Relaxed structures: Fm-3m KH(100) on I41/a SrZnF4(001)

2 cells of KH(100) on 1 of SrZnF4(001), with [010] along [100]; the film is strained by −3.5% and −3.5% in the plane and +0.6% along its normal. The learned potential PET-MAD placed the film on the substrate, for up to three pairs of terminations. DFT then relaxed up to 6 Å on each side of the interface, with the rest of the substrate held and the rest of the film rigid, and the same atoms of each slab alone.

The interface (28 F, 14 H, 14 K, 7 Sr and 7 Zn atoms), relaxed in r2SCAN+rVV10:
70
Lattice="5.4266 0 0 0 5.4266 0 0 0 51.84" pbc="T T F"
F 4.369 1.279 6.727
F 1.059 4.148 6.728
Zn 5.425 0 7.625
Sr 2.713 2.712 7.681
F 1.378 0.928 8.625
F 4.059 4.487 8.633
F 4.037 1.826 9.594
F 1.401 3.589 9.599
Zn 0 2.714 10.57
Sr 2.713 5.425 10.555
F 0.899 1.335 11.556
F 4.529 4.092 11.557
F 3.623 1.348 12.457
F 1.803 4.079 12.457
Sr 0 0 13.459
Zn 2.713 2.713 13.459
F 1.348 1.803 14.462
F 4.079 3.623 14.462
F 4.079 0.91 15.344
F 1.348 4.517 15.344
Zn 2.713 0 16.347
Sr 0 2.713 16.347
F 1.803 1.366 17.349
F 3.623 4.061 17.349
F 4.517 1.366 18.232
F 0.91 4.061 18.232
Zn 0 0 19.234
Sr 2.713 2.713 19.234
F 1.366 0.91 20.237
F 4.061 4.517 20.237
F 1.317 3.631 21.083
F 4.014 1.822 21.158
Zn 5.425 2.728 22.133
Sr 2.682 5.414 22.116
F 0.766 1.224 23.048
F 4.338 3.927 23.179
F 1.592 3.996 23.839
F 3.453 1.16 24.214
Zn 2.549 2.696 24.906
Sr 5.356 5.313 25.04
F 0.99 1.968 25.73
F 3.633 3.854 25.932
H 0.114 5.206 27.593
K 5.378 2.528 28.009
K 2.75 5.123 28.118
H 2.709 2.357 28.403
H 0.013 2.519 30.963
K 2.724 2.481 31.003
K 0.03 5.234 30.967
H 2.75 5.182 30.961
K 0.022 2.519 33.821
H 2.735 2.519 33.821
H 0.022 5.232 33.821
K 2.735 5.232 33.821
H 0.022 2.519 36.65
K 2.735 2.519 36.65
K 0.022 5.232 36.65
H 2.735 5.232 36.65
K 0.022 2.519 39.48
H 2.735 2.519 39.48
H 0.022 5.232 39.48
K 2.735 5.232 39.48
H 0.022 2.524 42.291
K 2.738 2.522 42.292
K 0.025 5.236 42.292
H 2.736 5.237 42.291
K 0.016 2.518 45.14
H 2.722 2.514 45.081
H 0.008 5.228 45.081
K 2.729 5.231 45.14

The strained slab of Fm-3m KH(100) alone (14 H and 14 K atoms), relaxed in r2SCAN+rVV10:
28
Lattice="5.4266 0 0 0 5.4266 0 0 0 30.24" pbc="T T F"
K 2.711 0.002 6.63
K 0 2.717 6.647
H 5.419 0 6.702
H 2.707 2.712 6.696
K 0.005 0.004 9.488
H 2.713 0.004 9.486
K 2.717 2.719 9.491
H 5.425 2.718 9.491
H 0.009 0.007 12.292
K 2.723 0.007 12.292
K 0.009 2.721 12.292
H 2.723 2.721 12.292
K 0.009 0.007 15.121
H 2.723 0.007 15.121
H 0.009 2.721 15.121
K 2.723 2.721 15.121
H 0.009 0.007 17.95
K 2.723 0.007 17.95
K 0.009 2.721 17.95
H 2.723 2.721 17.95
K 0.012 0.011 20.762
H 2.723 0.013 20.762
H 0.01 2.726 20.762
K 2.725 2.724 20.762
K 2.717 0.006 23.61
H 5.423 0.003 23.551
K 0.003 2.719 23.61
H 2.709 2.716 23.551
